Relaxed structures from a DFT study of the hcp Ru(0001) / 15 atomic planes of N-terminated rock-salt TiN(111) / hcp Ru(0001) junction

They can include metastable forms and reference structures, such as a clean host or a free molecule. Learned potentials proposed many of the starting structures, and made any amorphous part.

The stack (N56Ru90Ti49), relaxed in r2SCAN under constraints:
195
Lattice="8.0479 0 0 -4.024 6.9697 0 0 0 51" pbc="T T F"
Ru 0 1.549 6.5
Ru 2.683 1.549 6.5
Ru 5.365 1.549 6.5
Ru -1.341 3.872 6.5
Ru 1.341 3.872 6.5
Ru 4.024 3.872 6.5
Ru -2.683 6.195 6.5
Ru 0 6.195 6.5
Ru 2.683 6.195 6.5
Ru 0 0 8.64
Ru 2.683 0 8.64
Ru 5.365 0 8.64
Ru -1.341 2.323 8.64
Ru 1.341 2.323 8.64
Ru 4.024 2.323 8.64
Ru -2.683 4.646 8.64
Ru 0 4.646 8.64
Ru 2.683 4.646 8.64
Ru 2.689 1.548 10.777
Ru 0 1.552 10.785
Ru 5.364 1.558 10.777
Ru -1.34 3.877 10.767
Ru 1.339 3.873 10.767
Ru 4.019 3.87 10.777
Ru -2.681 6.197 10.785
Ru 0.003 6.196 10.767
Ru 2.683 6.197 10.784
Ru 0 0.001 12.924
Ru 2.687 0.003 12.933
Ru 5.365 0.029 12.932
Ru 1.368 2.31 12.932
Ru 4.024 2.324 12.927
Ru 6.703 2.327 12.933
Ru 0.001 4.648 12.895
Ru 2.683 4.644 12.934
Ru 5.341 4.632 12.932
Ru -0.048 1.55 14.992
Ru 1.294 3.83 14.977
Ru -1.351 3.935 14.977
Ru -2.659 6.238 14.992
Ru 0.06 6.174 14.976
Ru 2.707 6.154 14.992
Ru 2.667 1.505 15.108
Ru 5.411 1.553 15.107
Ru 4 3.91 15.108
N 4.027 2.319 16.552
N 1.777 0.363 16.76
N 6.844 1.343 16.758
N 3.461 5.244 16.759
N 1.19 3.336 16.915
N -1.715 4.263 16.917
N 0.54 6.315 16.916
Ti -4.019 6.962 17.623
Ti -0.54 2.978 17.778
Ti 1.714 4.996 17.779
Ti -1.161 5.941 17.776
Ti 5.182 0.976 17.871
Ti 2.291 1.987 17.872
Ti 4.612 3.984 17.871
N 3.458 0.666 19.107
N 0.577 1.64 19.077
N 5.742 2.643 19.108
N 2.888 3.633 19.107
N 0.005 4.638 19.129
N -2.878 5.642 19.076
N 2.315 6.633 19.077
Ti 1.729 0.303 20.271
Ti 6.921 1.327 20.274
Ti 4.028 2.314 20.332
Ti 1.178 3.326 20.311
Ti -1.716 4.277 20.309
Ti 3.439 5.31 20.272
Ti 0.554 6.306 20.311
N 5.189 0.983 21.501
N 2.298 1.973 21.504
N -0.565 2.974 21.504
N 4.601 3.983 21.504
N 1.73 4.974 21.504
N -1.149 5.961 21.504
N -4.018 6.96 21.497
Ti 3.451 0.66 22.709
Ti 0.578 1.655 22.702
Ti 5.749 2.632 22.709
Ti 2.888 3.643 22.709
Ti 0.005 4.633 22.701
Ti -2.861 5.632 22.702
Ti 2.3 6.621 22.703
N 1.726 0.321 23.919
N 6.906 1.314 23.92
N 4.03 2.313 23.928
N 1.157 3.309 23.919
N -1.717 4.304 23.92
N 3.459 5.3 23.919
N 0.579 6.293 23.921
Ti 5.186 0.985 25.128
Ti 2.303 1.974 25.123
Ti -0.568 2.977 25.127
Ti 4.606 3.971 25.127
Ti 1.731 4.964 25.127
Ti -1.139 5.967 25.13
Ti 4.026 6.957 25.126
N 3.461 0.652 26.335
N 0.584 1.649 26.333
N 5.752 2.642 26.335
N 2.88 3.638 26.334
N 0.006 4.633 26.335
N -2.867 5.63 26.326
N 2.305 6.628 26.334
Ti 1.736 0.312 27.545
Ti -1.724 4.299 27.544
Ti 3.462 5.309 27.544
Ti 6.911 1.321 27.55
Ti 4.024 2.31 27.552
Ti 1.159 3.309 27.553
Ti 0.586 6.287 27.552
N 2.311 1.982 28.75
N -0.567 2.969 28.75
N 4.61 3.96 28.75
N 1.728 4.968 28.75
N 5.181 0.983 28.757
N -1.136 5.97 28.75
N 4.021 6.96 28.753
Ti 0.608 1.638 29.942
Ti 2.879 3.666 29.945
Ti -0.016 4.618 29.943
Ti -2.865 5.629 29.922
Ti 3.458 0.67 29.983
Ti 5.771 2.633 29.981
Ti 2.29 6.616 29.98
N 1.728 0.309 31.147
N 1.157 3.306 31.125
N -1.726 4.311 31.147
N 3.468 5.301 31.146
N 6.894 1.312 31.176
N 4.04 2.303 31.177
N 0.585 6.305 31.177
Ti 0.003 -0.001 32.383
Ti 4.596 3.962 32.382
Ti -1.131 5.958 32.384
Ti 2.321 2.005 32.478
Ti -0.554 2.949 32.475
Ti 1.701 4.967 32.476
Ti 5.18 0.984 32.631
N 0.621 1.63 33.337
N 2.876 3.683 33.339
N -0.029 4.609 33.337
N 3.408 0.614 33.495
N 5.746 2.703 33.495
N 2.362 6.603 33.496
N -2.87 5.632 33.701
Ru 5.201 4.047 35.147
Ru 3.789 6.404 35.147
Ru -1.516 6.45 35.147
Ru 3.81 1.719 35.262
Ru 1.092 1.782 35.278
Ru 6.492 1.803 35.262
Ru 2.503 4.022 35.277
Ru -0.142 4.127 35.278
Ru 1.2 6.407 35.262
Ru -0.19 0.959 37.322
Ru 2.487 0.986 37.321
Ru 5.174 0.987 37.33
Ru -1.532 3.314 37.321
Ru 3.857 3.326 37.322
Ru -2.873 5.634 37.327
Ru -0.217 5.648 37.322
Ru 2.495 5.632 37.321
Ru 1.15 3.311 37.359
Ru 1.147 1.764 39.487
Ru 3.831 1.762 39.47
Ru 6.515 1.763 39.471
Ru -0.19 4.087 39.487
Ru 2.49 4.082 39.487
Ru 5.179 4.089 39.478
Ru -1.54 6.411 39.478
Ru 1.15 6.407 39.47
Ru 3.833 6.402 39.478
Ru -0.193 0.991 41.614
Ru 2.49 0.991 41.614
Ru 5.173 0.991 41.614
Ru -1.534 3.315 41.614
Ru 1.149 3.315 41.614
Ru 3.831 3.315 41.614
Ru -2.875 5.638 41.614
Ru -0.193 5.638 41.614
Ru 2.49 5.638 41.614
Ru 1.149 1.766 43.754
Ru 3.831 1.766 43.754
Ru 6.514 1.766 43.754
Ru -0.193 4.089 43.754
Ru 2.49 4.089 43.754
Ru 5.173 4.089 43.754
Ru -1.534 6.412 43.754
Ru 1.149 6.412 43.754
Ru 3.831 6.412 43.754

The stack (N56Ru90Ti49), relaxed in r2SCAN under constraints:
195
Lattice="8.0479 0 0 -4.024 6.9697 0 0 0 51" pbc="T T F"
Ru 0 1.549 6.5
Ru 2.683 1.549 6.5
Ru 5.365 1.549 6.5
Ru -1.341 3.872 6.5
Ru 1.341 3.872 6.5
Ru 4.024 3.872 6.5
Ru -2.683 6.195 6.5
Ru 0 6.195 6.5
Ru 2.683 6.195 6.5
Ru 0 0 8.64
Ru 2.683 0 8.64
Ru 5.365 0 8.64
Ru -1.341 2.323 8.64
Ru 1.341 2.323 8.64
Ru 4.024 2.323 8.64
Ru -2.683 4.646 8.64
Ru 0 4.646 8.64
Ru 2.683 4.646 8.64
Ru 0.002 1.55 10.768
Ru 2.682 1.552 10.785
Ru 5.367 1.552 10.786
Ru -1.335 3.873 10.778
Ru 1.34 3.882 10.777
Ru 4.023 3.877 10.786
Ru -2.685 6.198 10.768
Ru -0.005 6.195 10.778
Ru 2.683 6.202 10.768
Ru 0 0.004 12.897
Ru 2.682 0 12.935
Ru -1.337 2.328 12.935
Ru 4.023 2.327 12.926
Ru 1.34 2.355 12.934
Ru -2.657 4.636 12.934
Ru -0.001 4.65 12.928
Ru 2.679 4.653 12.934
Ru 1.317 6.958 12.934
Ru 0.059 1.531 14.978
Ru 2.706 1.511 14.994
Ru 5.388 1.595 14.994
Ru 3.975 3.877 14.994
Ru -2.731 6.156 14.979
Ru 2.672 6.262 14.979
Ru -1.358 3.833 15.11
Ru 1.385 3.881 15.109
Ru -0.026 6.237 15.11
N 0 4.65 16.556
N 3.457 0.608 16.762
N 5.795 2.697 16.762
N 2.817 3.678 16.761
N 0.535 1.681 16.919
N -2.839 5.672 16.919
N 2.304 6.598 16.919
Ti 4.024 2.327 17.628
Ti 1.71 0.362 17.783
Ti 6.883 1.307 17.781
Ti 3.478 5.314 17.782
Ti 1.153 3.311 17.874
Ti -1.738 4.323 17.874
Ti 0.584 6.319 17.875
N -0.001 0.004 19.134
N 5.164 1.008 19.082
N 2.31 1.999 19.082
N -0.572 3.002 19.112
N 4.596 3.976 19.082
N 1.713 4.98 19.112
N -1.142 5.97 19.112
Ti 3.433 0.676 20.279
Ti 0.549 1.674 20.314
Ti 5.748 2.641 20.278
Ti 2.889 3.664 20.279
Ti -0.001 4.651 20.336
Ti -2.853 5.662 20.315
Ti 2.302 6.614 20.314
N 1.724 0.341 21.51
N 6.894 1.329 21.51
N 4.024 2.327 21.501
N 1.16 3.321 21.509
N -1.732 4.311 21.509
N 3.453 5.312 21.511
N 0.571 6.32 21.509
Ti -0.001 0.004 22.706
Ti 5.179 1 22.71
Ti 2.297 1.989 22.71
Ti -0.581 2.998 22.716
Ti 4.594 3.991 22.71
Ti 1.72 4.974 22.716
Ti -1.142 5.978 22.716
N 3.451 0.67 23.927
N 0.573 1.662 23.927
N 5.746 2.66 23.927
N 2.876 3.652 23.927
N 0 4.65 23.933
N -2.873 5.649 23.927
N 2.302 6.64 23.927
Ti 1.727 0.337 25.137
Ti 6.898 1.332 25.137
Ti 4.025 2.327 25.134
Ti 1.154 3.324 25.131
Ti -1.724 4.314 25.132
Ti 3.45 5.313 25.137
Ti 0.572 6.312 25.131
N 0.001 0.004 26.337
N 5.174 1.001 26.342
N 2.303 1.995 26.342
N -0.571 2.992 26.343
N 4.599 3.985 26.342
N 1.723 4.984 26.343
N -1.149 5.975 26.343
Ti 3.454 0.666 27.563
Ti 0.58 1.657 27.555
Ti 5.752 2.663 27.563
Ti 2.874 3.654 27.563
Ti 0.003 4.65 27.561
Ti -2.879 5.646 27.554
Ti 2.305 6.648 27.554
N 1.734 0.341 28.759
N 6.891 1.335 28.759
N 4.025 2.327 28.769
N 1.152 3.326 28.762
N -1.72 4.316 28.762
N 3.452 5.304 28.759
N 0.574 6.308 28.762
Ti 0.002 0.003 29.919
Ti 5.159 0.994 29.984
Ti 2.305 2.012 29.984
Ti -0.554 2.98 29.964
Ti 4.614 3.974 29.984
Ti 1.726 5.004 29.964
Ti -1.166 5.966 29.963
N 0.002 4.65 31.146
N 3.46 0.678 31.185
N 0.576 1.656 31.15
N 5.737 2.661 31.186
N 2.881 3.642 31.186
N -2.878 5.65 31.15
N 2.309 6.645 31.15
Ti 1.711 0.349 32.397
Ti 6.895 1.312 32.398
Ti 3.47 5.32 32.398
Ti 1.168 3.347 32.518
Ti -1.709 4.291 32.515
Ti 0.546 6.312 32.516
Ti 4.025 2.328 32.605
N -0.544 2.961 33.357
N 1.738 5.024 33.358
N -1.189 5.968 33.359
N 5.243 0.975 33.511
N 2.245 1.948 33.509
N 4.59 4.057 33.509
N 0.002 0.001 33.59
Ru 1.343 0.795 35.18
Ru 6.69 0.764 35.181
Ru 4.042 5.408 35.181
Ru 4.101 0.759 35.269
Ru 2.637 3.036 35.27
Ru -0.061 3.104 35.299
Ru 5.338 3.168 35.269
Ru 1.367 5.362 35.299
Ru -1.302 5.47 35.298
Ru -0.001 1.534 37.325
Ru 2.685 1.545 37.343
Ru 5.367 1.548 37.344
Ru 4.024 3.871 37.343
Ru -2.692 6.202 37.323
Ru 2.695 6.198 37.324
Ru -1.348 3.867 37.367
Ru 1.35 3.866 37.367
Ru 0.002 6.202 37.367
Ru 1.34 0.77 39.479
Ru 4.03 0.77 39.505
Ru 6.711 0.772 39.48
Ru -0.002 3.095 39.497
Ru 2.679 3.093 39.505
Ru 5.367 3.101 39.504
Ru -1.338 5.422 39.497
Ru 1.344 5.416 39.498
Ru 4.024 5.422 39.48
Ru 0.001 1.543 41.633
Ru 2.684 1.543 41.633
Ru 5.367 1.543 41.633
Ru -1.34 3.867 41.633
Ru 1.343 3.867 41.633
Ru 4.025 3.867 41.633
Ru -2.681 6.19 41.633
Ru 0.001 6.19 41.633
Ru 2.684 6.19 41.633
Ru 1.343 0.769 43.773
Ru 4.025 0.769 43.773
Ru 6.708 0.769 43.773
Ru 0.001 3.092 43.773
Ru 2.684 3.092 43.773
Ru 5.367 3.092 43.773
Ru -1.34 5.416 43.773
Ru 1.343 5.416 43.773
Ru 4.025 5.416 43.773

The stack (N56Ru90Ti49), relaxed in r2SCAN under constraints:
195
Lattice="8.0479 0 0 -4.024 6.9697 0 0 0 51" pbc="T T F"
Ru 0 1.549 6.5
Ru 2.683 1.549 6.5
Ru 5.365 1.549 6.5
Ru -1.341 3.872 6.5
Ru 1.341 3.872 6.5
Ru 4.024 3.872 6.5
Ru -2.683 6.195 6.5
Ru 0 6.195 6.5
Ru 2.683 6.195 6.5
Ru 0 0 8.64
Ru 2.683 0 8.64
Ru 5.365 0 8.64
Ru -1.341 2.323 8.64
Ru 1.341 2.323 8.64
Ru 4.024 2.323 8.64
Ru -2.683 4.646 8.64
Ru 0 4.646 8.64
Ru 2.683 4.646 8.64
Ru 5.359 1.547 10.777
Ru 0 1.554 10.767
Ru 2.68 1.55 10.767
Ru -1.341 3.875 10.785
Ru 1.343 3.872 10.767
Ru 4.023 3.874 10.784
Ru -2.684 6.199 10.785
Ru 0.006 6.195 10.777
Ru 2.681 6.204 10.777
Ru 5.362 0.001 12.928
Ru 8.043 0.004 12.933
Ru 1.34 2.325 12.896
Ru 4.022 2.321 12.935
Ru 6.68 2.309 12.933
Ru 0.003 4.649 12.934
Ru 5.363 4.648 12.925
Ru 2.68 4.676 12.933
Ru -1.317 6.957 12.933
Ru 2.631 1.507 14.978
Ru -0.013 1.612 14.978
Ru 4.046 3.831 14.993
Ru -1.321 3.915 14.992
Ru 1.398 3.851 14.977
Ru -2.734 6.197 14.992
Ru 5.337 1.587 15.109
Ru -0.019 6.152 15.109
Ru 2.724 6.2 15.108
N 1.336 6.966 16.554
N 4.792 2.922 16.762
N -0.917 5.011 16.761
N 4.152 5.99 16.759
N 2.519 1.015 16.917
N -0.386 1.942 16.918
N 1.87 3.992 16.918
Ti 5.358 4.641 17.627
Ti 0.789 0.658 17.78
Ti 3.045 2.674 17.781
Ti 0.17 3.619 17.779
Ti 5.942 1.662 17.872
Ti 2.488 5.623 17.871
Ti -0.403 6.635 17.872
N 7.07 0.322 19.109
N 4.216 1.312 19.109
N 1.333 2.316 19.131
N -1.549 3.319 19.079
N 3.644 4.311 19.078
N 0.763 5.314 19.108
N -2.118 6.288 19.079
Ti 2.506 1.005 20.312
Ti -0.388 1.956 20.313
Ti 4.767 2.989 20.276
Ti 1.882 3.986 20.311
Ti -0.966 4.952 20.274
Ti 4.223 5.974 20.274
Ti 1.333 6.961 20.332
N 0.763 0.653 21.506
N 5.929 1.661 21.505
N 3.057 2.652 21.507
N 0.179 3.64 21.507
N 5.358 4.639 21.498
N 2.493 5.632 21.505
N -0.398 6.622 21.505
Ti 7.078 0.315 22.712
Ti 4.217 1.319 22.712
Ti 1.332 2.314 22.702
Ti -1.535 3.31 22.706
Ti 3.629 4.298 22.704
Ti 0.751 5.309 22.711
Ti -2.122 6.303 22.705
N 2.483 0.989 23.922
N -0.389 1.981 23.922
N 4.784 2.981 23.921
N 1.907 3.973 23.923
N -0.968 4.97 23.921
N 4.209 5.962 23.922
N 1.333 6.96 23.929
Ti 0.757 0.654 25.132
Ti 5.929 1.653 25.123
Ti 3.061 2.644 25.131
Ti 0.184 3.639 25.131
Ti 5.359 4.637 25.127
Ti 2.488 5.636 25.128
Ti -0.393 6.625 25.129
N 7.082 0.324 26.338
N 4.208 1.315 26.338
N 1.334 2.314 26.335
N -1.541 3.309 26.337
N 3.633 4.304 26.333
N 0.761 5.301 26.334
N -2.115 6.297 26.335
Ti 2.478 0.988 27.553
Ti -0.389 1.983 27.553
Ti 4.783 2.978 27.552
Ti 1.907 3.973 27.55
Ti -0.963 4.976 27.554
Ti 4.216 5.956 27.552
Ti 1.338 6.958 27.553
N 0.759 0.649 28.757
N 5.933 1.649 28.754
N 3.065 2.645 28.751
N 0.182 3.636 28.75
N 5.361 4.638 28.759
N 2.481 5.637 28.751
N -0.393 6.63 28.757
Ti 1.345 2.316 29.949
Ti 3.625 4.311 29.948
Ti 7.094 0.325 29.96
Ti 4.205 1.305 29.959
Ti -1.546 3.317 29.957
Ti 0.756 5.289 29.95
Ti -2.115 6.297 29.981
N -0.377 1.973 31.144
N 4.783 2.992 31.143
N 1.321 6.952 31.144
N 2.47 0.981 31.177
N 1.91 3.972 31.153
N -0.961 4.981 31.176
N 4.218 5.953 31.176
Ti 3.076 2.657 32.425
Ti 0.187 3.618 32.422
Ti 2.463 5.64 32.423
Ti 0.765 0.681 32.486
Ti 5.932 1.649 32.487
Ti 5.33 4.627 32.485
Ti -0.369 6.606 32.485
N 7.078 0.334 33.338
N 4.221 1.315 33.339
N -1.549 3.298 33.338
N 1.349 2.327 33.495
N 3.615 4.311 33.495
N 0.763 5.279 33.496
N -2.114 6.296 33.672
Ru 1.85 0.921 35.15
Ru 4.588 5.449 35.152
Ru -0.71 5.553 35.155
Ru 7.229 0.816 35.28
Ru 4.566 0.944 35.279
Ru 0.6 3.169 35.279
Ru 3.262 3.244 35.279
Ru 6.007 3.188 35.279
Ru 1.864 5.512 35.279
Ru 0.574 1.637 37.32
Ru 3.232 1.637 37.335
Ru -0.776 3.995 37.336
Ru 1.909 3.974 37.344
Ru 4.601 3.985 37.322
Ru -2.115 6.297 37.301
Ru 0.553 6.298 37.323
Ru 3.272 6.287 37.336
Ru 5.933 1.65 37.352
Ru 1.904 0.871 39.48
Ru 4.591 0.88 39.49
Ru 7.271 0.873 39.491
Ru 0.567 3.195 39.473
Ru 3.254 3.2 39.472
Ru 5.937 3.196 39.491
Ru -0.775 5.529 39.48
Ru 1.907 5.525 39.471
Ru 4.599 5.519 39.481
Ru 0.568 1.646 41.619
Ru 3.25 1.646 41.619
Ru 5.933 1.646 41.619
Ru -0.773 3.969 41.619
Ru 1.909 3.969 41.619
Ru 4.592 3.969 41.619
Ru -2.115 6.293 41.619
Ru 0.568 6.293 41.619
Ru 3.25 6.293 41.619
Ru 1.909 0.872 43.76
Ru 4.592 0.872 43.76
Ru 7.274 0.872 43.76
Ru 0.568 3.195 43.76
Ru 3.25 3.195 43.76
Ru 5.933 3.195 43.76
Ru -0.773 5.518 43.76
Ru 1.909 5.518 43.76
Ru 4.592 5.518 43.76

The stack (N56Ru90Ti49), relaxed in r2SCAN under constraints:
195
Lattice="8.0479 0 0 -4.024 6.9697 0 0 0 51" pbc="T T F"
Ru 0 1.549 6.5
Ru 2.683 1.549 6.5
Ru 5.365 1.549 6.5
Ru -1.341 3.872 6.5
Ru 1.341 3.872 6.5
Ru 4.024 3.872 6.5
Ru -2.683 6.195 6.5
Ru 0 6.195 6.5
Ru 2.683 6.195 6.5
Ru 0 0 8.64
Ru 2.683 0 8.64
Ru 5.365 0 8.64
Ru -1.341 2.323 8.64
Ru 1.341 2.323 8.64
Ru 4.024 2.323 8.64
Ru -2.683 4.646 8.64
Ru 0 4.646 8.64
Ru 2.683 4.646 8.64
Ru 5.371 1.549 10.779
Ru -0.002 1.559 10.779
Ru 2.68 1.555 10.788
Ru -1.347 3.871 10.78
Ru 1.34 3.88 10.769
Ru 4.02 3.873 10.769
Ru -2.684 6.195 10.787
Ru 0.003 6.2 10.788
Ru 2.686 6.196 10.769
Ru -0.004 0.025 12.924
Ru 2.681 0.004 12.915
Ru 5.373 0.015 12.938
Ru 1.325 2.329 12.935
Ru 4.044 2.317 12.922
Ru -0.019 4.637 12.924
Ru 5.37 4.637 12.939
Ru 2.681 4.65 12.908
Ru -1.343 2.326 12.959
Ru 2.636 1.542 14.979
Ru 3.977 3.815 14.979
Ru 1.313 3.944 14.98
Ru -2.653 6.169 14.981
Ru 0.009 6.244 14.98
Ru 2.756 6.188 14.98
Ru 5.359 1.48 15.105
Ru 0.061 1.583 15.1
Ru -1.401 3.921 15.105
N -1.336 2.327 16.59
N 4.394 0.339 16.765
N 1.543 1.308 16.764
N -1.893 5.327 16.763
N 3.835 3.334 16.922
N 0.978 4.314 16.921
N 3.257 6.297 16.919
Ti 6.112 0.658 17.769
Ti 3.244 1.67 17.834
Ti 0.41 2.636 17.773
Ti 5.571 3.68 17.771
Ti 2.688 4.649 17.774
Ti -0.168 5.658 17.837
Ti -3.056 6.618 17.84
N 2.69 0.002 19.107
N -0.181 1.011 19.083
N 4.999 1.983 19.083
N 2.101 2.982 19.116
N -0.773 3.981 19.084
N 4.428 4.972 19.117
N 1.541 5.991 19.116
Ti 4.407 0.341 20.311
Ti 1.54 1.318 20.311
Ti -1.334 2.325 20.277
Ti 3.852 3.324 20.302
Ti 0.962 4.303 20.303
Ti -1.899 5.314 20.311
Ti 3.256 6.318 20.301
N 6.142 0.667 21.503
N 3.262 1.666 21.509
N 0.388 2.658 21.502
N 5.564 3.649 21.503
N 2.69 4.648 21.505
N -0.179 5.643 21.509
N -3.061 6.635 21.51
Ti 2.692 0.002 22.711
Ti -0.18 1.007 22.707
Ti 4.994 1.987 22.705
Ti 2.118 2.988 22.709
Ti -0.766 3.985 22.708
Ti 4.414 4.982 22.708
Ti 1.539 5.974 22.708
N 4.414 0.334 23.927
N 1.54 1.328 23.927
N -1.335 2.324 23.925
N 3.841 3.321 23.923
N 0.965 4.315 23.924
N -1.91 5.313 23.927
N 3.264 6.308 23.923
Ti 6.139 0.665 25.131
Ti 3.263 1.665 25.131
Ti 0.391 2.659 25.131
Ti 5.565 3.651 25.13
Ti 2.687 4.648 25.136
Ti -0.181 5.642 25.131
Ti -3.061 6.637 25.133
N 2.692 0.001 26.335
N -0.185 1 26.336
N 4.988 1.993 26.34
N 2.114 2.989 26.34
N -0.76 3.984 26.339
N 4.412 4.979 26.336
N 1.538 5.977 26.34
Ti 4.413 0.334 27.557
Ti 1.541 1.326 27.552
Ti -1.337 2.324 27.556
Ti 3.839 3.322 27.555
Ti 0.964 4.315 27.559
Ti -1.915 5.312 27.552
Ti 3.264 6.311 27.55
N 6.133 0.667 28.758
N 3.267 1.666 28.757
N 0.39 2.664 28.76
N 5.565 3.648 28.757
N 2.682 4.645 28.76
N -0.18 5.64 28.758
N -3.06 6.64 28.751
Ti -0.186 1.008 29.935
Ti 4.405 4.974 29.935
Ti -1.325 6.966 29.936
Ti 4.987 1.992 29.975
Ti 2.111 2.978 29.982
Ti -0.767 3.994 29.983
Ti 1.549 5.979 29.982
N -1.905 5.302 31.15
N 4.4 0.329 31.171
N 1.545 1.339 31.151
N -1.324 2.316 31.171
N 3.841 3.335 31.171
N 0.964 4.316 31.182
N 3.253 6.308 31.15
Ti -3.059 6.64 32.312
Ti 6.166 0.672 32.484
Ti 3.256 1.633 32.482
Ti 0.362 2.638 32.495
Ti 5.544 3.673 32.482
Ti 2.719 4.633 32.494
Ti -0.187 5.678 32.492
N 4.989 1.993 33.332
N -0.131 0.954 33.477
N 2.091 2.981 33.486
N -0.755 4.009 33.486
N 4.424 5.048 33.479
N 1.558 5.958 33.484
N -1.397 6.946 33.477
Ru 0.96 4.315 34.841
Ru -3.064 6.637 35.026
Ru -0.41 1.941 35.289
Ru 2.34 2.046 35.301
Ru 4.985 1.99 35.327
Ru -1.693 4.254 35.3
Ru 3.7 4.312 35.288
Ru 2.235 6.641 35.302
Ru -0.409 6.689 35.289
Ru 2.294 0.435 37.35
Ru 7.677 0.437 37.348
Ru 0.949 2.771 37.335
Ru -0.368 5.095 37.335
Ru 2.304 5.073 37.335
Ru 4.985 5.097 37.349
Ru 4.994 0.431 37.379
Ru 3.631 2.762 37.378
Ru 6.331 2.778 37.377
Ru -0.38 1.986 39.504
Ru 2.298 1.992 39.507
Ru 4.986 1.99 39.504
Ru -1.716 4.317 39.507
Ru 0.963 4.313 39.467
Ru 3.649 4.314 39.504
Ru -3.062 6.636 39.489
Ru -0.382 6.639 39.504
Ru 2.304 6.631 39.507
Ru 2.304 0.438 41.635
Ru 4.987 0.438 41.635
Ru 7.67 0.438 41.635
Ru 0.963 2.762 41.635
Ru 3.646 2.762 41.635
Ru 6.328 2.762 41.635
Ru -0.378 5.085 41.635
Ru 2.304 5.085 41.635
Ru 4.987 5.085 41.635
Ru -0.378 1.987 43.775
Ru 2.304 1.987 43.775
Ru 4.987 1.987 43.775
Ru -1.72 4.31 43.775
Ru 0.963 4.31 43.775
Ru 3.646 4.31 43.775
Ru -3.061 6.634 43.775
Ru -0.378 6.634 43.775
Ru 2.304 6.634 43.775
